Relaxed structures: FeB

Biaxial strain was applied to FeB in the (11-20) plane. Positive strain is tensile. The atoms and the rest of the lattice relaxed, so that the only stress is the imposed one.

FeB (P-6m2), relaxed in MS-PBEl (VASP):
{"group": "P-6m2", "cell": {"a": 2.626, "c": 2.69}, "sites": [["B", "1b", 0, 0, 0.5], ["Fe", "1e", "2/3", "1/3", 0]]}

FeB (P-6m2), +0.75% biaxial strain in the (11-20) plane, relaxed in r2SCAN (our DFT code):
{"group": "Amm2", "cell": {"a": 2.694, "b": 2.617, "c": 4.592}, "sites": [["B", "2b", 0.5, 0, 0.6673], ["Fe", "2a", 0, 0, 0.9994]]}

FeB (P-6m2), +0.75% biaxial strain in the (11-20) plane, relaxed in PBEsol (VASP):
{"group": "Amm2", "cell": {"a": 2.7, "b": 2.605, "c": 4.573}, "sites": [["B", "2b", 0.5, 0, 0.6673], ["Fe", "2a", 0, 0, 0.9993]]}

FeB (P-6m2), +0.75% biaxial strain in the (11-20) plane, relaxed in LDA (our DFT code):
{"group": "Amm2", "cell": {"a": 2.671, "b": 2.583, "c": 4.534}, "sites": [["B", "2b", 0.5, 0, 0.6673], ["Fe", "2a", 0, 0, 0.9994]]}

FeB (P-6m2), +0.75% biaxial strain in the (11-20) plane, relaxed in MS-PBEl (VASP):
{"group": "Amm2", "cell": {"a": 2.711, "b": 2.611, "c": 4.583}, "sites": [["B", "2b", 0.5, 0, 0.6674], ["Fe", "2a", 0, 0, 0.9993]]}

FeB (P-6m2), +0.75% biaxial strain in the (11-20) plane, relaxed in SCAN (GPAW):
{"group": "Amm2", "cell": {"a": 2.693, "b": 2.611, "c": 4.581}, "sites": [["B", "2b", 0.5, 0, 0.6673], ["Fe", "2a", 0, 0, 0.9993]]}

FeB (P-6m2), +0.75% biaxial strain in the (11-20) plane, relaxed in HSE06 (our DFT code):
{"group": "Amm2", "cell": {"a": 2.687, "b": 2.589, "c": 4.541}, "sites": [["B", "2b", 0.5, 0, 0.6673], ["Fe", "2a", 0, 0, 0.9994]]}

FeB (P-6m2), +1.5% biaxial strain in the (11-20) plane, relaxed in r2SCAN (our DFT code):
{"group": "Amm2", "cell": {"a": 2.714, "b": 2.604, "c": 4.626}, "sites": [["B", "2b", 0.5, 0, 0.6678], ["Fe", "2a", 0, 0, 0.9989]]}

FeB (P-6m2), +1.5% biaxial strain in the (11-20) plane, relaxed in PBEsol (VASP):
{"group": "Amm2", "cell": {"a": 2.72, "b": 2.591, "c": 4.607}, "sites": [["B", "2b", 0.5, 0, 0.6679], ["Fe", "2a", 0, 0, 0.9988]]}

FeB (P-6m2), +1.5% biaxial strain in the (11-20) plane, relaxed in LDA (our DFT code):
{"group": "Amm2", "cell": {"a": 2.691, "b": 2.569, "c": 4.568}, "sites": [["B", "2b", 0.5, 0, 0.6678], ["Fe", "2a", 0, 0, 0.9988]]}

FeB (P-6m2), +1.5% biaxial strain in the (11-20) plane, relaxed in MS-PBEl (VASP):
{"group": "Amm2", "cell": {"a": 2.731, "b": 2.598, "c": 4.617}, "sites": [["B", "2b", 0.5, 0, 0.668], ["Fe", "2a", 0, 0, 0.9987]]}

FeB (P-6m2), +1.5% biaxial strain in the (11-20) plane, relaxed in SCAN (GPAW):
{"group": "Amm2", "cell": {"a": 2.713, "b": 2.597, "c": 4.615}, "sites": [["B", "2b", 0.5, 0, 0.6679], ["Fe", "2a", 0, 0, 0.9988]]}

FeB (P-6m2), +1.5% biaxial strain in the (11-20) plane, relaxed in HSE06 (our DFT code):
{"group": "Amm2", "cell": {"a": 2.707, "b": 2.577, "c": 4.574}, "sites": [["B", "2b", 0.5, 0, 0.6679], ["Fe", "2a", 0, 0, 0.9988]]}

FeB (P-6m2), +2.25% biaxial strain in the (11-20) plane, relaxed in r2SCAN (our DFT code):
{"group": "Amm2", "cell": {"a": 2.734, "b": 2.591, "c": 4.661}, "sites": [["B", "2b", 0.5, 0, 0.6682], ["Fe", "2a", 0, 0, 0.9985]]}

FeB (P-6m2), +2.25% biaxial strain in the (11-20) plane, relaxed in PBEsol (VASP):
{"group": "Amm2", "cell": {"a": 2.74, "b": 2.577, "c": 4.641}, "sites": [["B", "2b", 0.5, 0, 0.6684], ["Fe", "2a", 0, 0, 0.9983]]}

FeB (P-6m2), +2.25% biaxial strain in the (11-20) plane, relaxed in LDA (our DFT code):
{"group": "Amm2", "cell": {"a": 2.711, "b": 2.556, "c": 4.601}, "sites": [["B", "2b", 0.5, 0, 0.6683], ["Fe", "2a", 0, 0, 0.9983]]}

FeB (P-6m2), +2.25% biaxial strain in the (11-20) plane, relaxed in MS-PBEl (VASP):
{"group": "Amm2", "cell": {"a": 2.751, "b": 2.585, "c": 4.651}, "sites": [["B", "2b", 0.5, 0, 0.6685], ["Fe", "2a", 0, 0, 0.9982]]}

FeB (P-6m2), +2.25% biaxial strain in the (11-20) plane, relaxed in SCAN (GPAW):
{"group": "Amm2", "cell": {"a": 2.733, "b": 2.584, "c": 4.649}, "sites": [["B", "2b", 0.5, 0, 0.6684], ["Fe", "2a", 0, 0, 0.9983]]}

FeB (P-6m2), +2.25% biaxial strain in the (11-20) plane, relaxed in HSE06 (our DFT code):
{"group": "Amm2", "cell": {"a": 2.727, "b": 2.565, "c": 4.608}, "sites": [["B", "2b", 0.5, 0, 0.6684], ["Fe", "2a", 0, 0, 0.9983]]}

FeB (P-6m2), +2.25% biaxial strain in the (11-20) plane, other dimensions held, relaxed in r2SCAN (our DFT code):
{"group": "Amm2", "cell": {"a": 2.734, "b": 2.632, "c": 4.661}, "sites": [["B", "2b", 0.5, 0, 0.6675], ["Fe", "2a", 0, 0, 0.9991]]}

FeB (P-6m2), +2.25% biaxial strain in the (11-20) plane, other dimensions held, relaxed in PBEsol (VASP):
{"group": "Amm2", "cell": {"a": 2.74, "b": 2.62, "c": 4.641}, "sites": [["B", "2b", 0.5, 0, 0.6676], ["Fe", "2a", 0, 0, 0.999]]}

FeB (P-6m2), +2.25% biaxial strain in the (11-20) plane, other dimensions held, relaxed in LDA (our DFT code):
{"group": "Amm2", "cell": {"a": 2.711, "b": 2.598, "c": 4.601}, "sites": [["B", "2b", 0.5, 0, 0.6676], ["Fe", "2a", 0, 0, 0.9991]]}

FeB (P-6m2), +2.25% biaxial strain in the (11-20) plane, other dimensions held, relaxed in MS-PBEl (VASP):
{"group": "Amm2", "cell": {"a": 2.751, "b": 2.626, "c": 4.651}, "sites": [["B", "2b", 0.5, 0, 0.6677], ["Fe", "2a", 0, 0, 0.999]]}

FeB (P-6m2), +2.25% biaxial strain in the (11-20) plane, other dimensions held, relaxed in SCAN (GPAW):
{"group": "Amm2", "cell": {"a": 2.733, "b": 2.625, "c": 4.649}, "sites": [["B", "2b", 0.5, 0, 0.6676], ["Fe", "2a", 0, 0, 0.999]]}

FeB (P-6m2), +2.25% biaxial strain in the (11-20) plane, other dimensions held, relaxed in HSE06 (our DFT code):
{"group": "Amm2", "cell": {"a": 2.727, "b": 2.602, "c": 4.608}, "sites": [["B", "2b", 0.5, 0, 0.6677], ["Fe", "2a", 0, 0, 0.999]]}
